Relaxed point defects in CuZn7Ge8N16 (P1)

Each is one defect in a periodic cell, named by the atoms that it adds and removes. Nearby atoms may have rearranged, and its site needn't be the most stable one. Unless it was free, the lattice is the bulk crystal's, which may come from another functional.

One N vacancy (Cu4Ge32N63Zn28, net moment 3 μB), relaxed in r2SCAN:
127
Lattice="-7.1228 -6.4378 -7.548 7.1371 -6.4483 7.5433 6.4607 -19.3282 22.5902" pbc="T T T"
Ge -5.637 -7.239 -5.35
N -4.319 -7.135 -4.033
Ge -5.201 -10.444 -2.173
Zn -2.065 -10.442 -1.562
Ge -2.053 -7.244 -1.591
Zn -2.049 -4.011 -1.575
N -3.957 -10.36 -0.785
N -0.731 -7.141 -0.274
N -0.701 -10.555 -0.018
N -0.696 -4.126 -0.035
Zn -4.022 -12.066 0.308
Zn -1.58 -13.683 1.553
Ge -1.615 -10.445 1.623
Zn -1.597 -7.261 1.576
N -2.676 -11.97 1.837
Zn 1.469 -10.462 2.245
Ge 1.494 -7.261 2.206
Zn 1.473 -4.028 2.215
N -0.164 -13.775 3.01
N -0.401 -10.345 3.05
N -0.157 -7.36 3.06
Zn -3.561 -15.301 3.429
N 2.813 -7.151 3.53
N 2.819 -4.117 3.745
N 2.786 -10.534 3.802
Ge -0.455 -15.293 4.053
Zn -0.481 -12.075 4.099
Ge -0.466 -8.846 4.167
N -2.122 -15.203 4.869
N 0.844 -15.395 5.375
Zn 1.948 -13.693 5.356
Zn 1.999 -7.162 5.381
Ge 1.893 -10.426 5.464
N 0.875 -11.98 5.624
Ge 5.104 -7.241 5.939
Zn -2.427 -16.904 5.956
N 3.415 -13.792 6.773
N 3.227 -10.385 6.778
N 3.438 -7.349 6.769
Ge -0.008 -18.559 7.226
Cu -0.086 -15.322 7.228
Ge -0.029 -12.056 7.246
N 6.416 -7.134 7.257
N -1.069 -17.054 7.483
Ge 3.097 -15.298 7.829
Ge 3.14 -8.862 7.831
Zn 3.099 -12.094 7.86
N 1.23 -18.625 8.614
N 1.216 -12.173 8.631
N 1.434 -15.205 8.662
Zn -1.919 -20.16 9.023
N 4.433 -15.397 9.137
Ge 5.521 -10.473 9.14
N 4.459 -8.955 9.14
N 4.454 -11.989 9.387
Ge 1.161 -20.167 9.635
Zn 1.129 -16.92 9.71
Ge 1.152 -13.687 9.695
N -0.495 -20.233 10.482
N 6.731 -10.376 10.544
N 2.473 -20.056 10.977
Ge 3.538 -18.533 11.003
Zn 3.536 -15.308 10.965
N 2.469 -13.588 11.017
Ge 3.535 -12.072 11.014
N 2.469 -17.024 11.253
Ge -0.794 -21.736 11.545
Zn 6.639 -12.077 11.633
N 4.764 -18.628 12.403
N 4.954 -15.207 12.409
N 4.761 -12.176 12.416
Zn 1.607 -20.147 12.84
Ge 1.59 -23.35 12.874
N 0.499 -21.848 12.876
Ge 1.576 -16.917 12.886
N 8.002 -11.975 13.148
Ge 4.729 -20.141 13.467
Zn 4.687 -16.919 13.509
Ge 4.713 -13.701 13.479
Cu 7.418 -15.284 14.212
N 2.822 -23.253 14.278
N 3.06 -20.236 14.291
N 2.798 -16.814 14.288
N 6.109 -13.674 14.714
Ge -0.323 -24.947 14.772
N 6.076 -20.039 14.767
N 6.066 -16.995 14.98
Zn 2.753 -24.96 15.38
Ge 2.753 -21.746 15.352
Zn 2.75 -18.526 15.375
N 8.573 -15.21 16.073
N 0.885 -25.045 16.185
Zn 5.187 -20.139 16.616
Ge 5.181 -16.894 16.606
Ge 5.163 -23.369 16.658
N 4.091 -21.849 16.655
N 4.093 -24.874 16.917
N 4.103 -18.42 16.897
Zn 8.257 -16.881 17.208
N 6.392 -23.264 18.048
N 6.39 -16.81 18.027
N 6.625 -20.224 18.057
Zn 3.242 -28.171 18.493
Zn 3.23 -21.743 18.514
Ge 3.195 -24.941 18.564
N 9.599 -17.008 18.783
Zn 6.327 -24.984 19.123
Ge 6.344 -21.741 19.101
Zn 6.323 -18.509 19.127
N 4.687 -28.076 19.928
N 4.454 -25.053 19.935
N 4.687 -21.634 19.931
N 7.637 -21.854 20.424
Zn 8.731 -20.143 20.41
N 7.668 -24.887 20.671
N 7.661 -18.425 20.676
N 10.183 -20.231 21.849
Cu 6.792 -28.202 22.284
Ge 6.805 -24.977 22.313
Cu 6.776 -21.757 22.293
Ge 9.877 -21.747 22.896
N 8.014 -25.075 23.729
N 8.22 -21.647 23.749
N 8.235 -28.099 23.753
N 11.216 -21.849 24.191
Ge 10.356 -24.95 26.081
N 11.588 -25.044 27.478
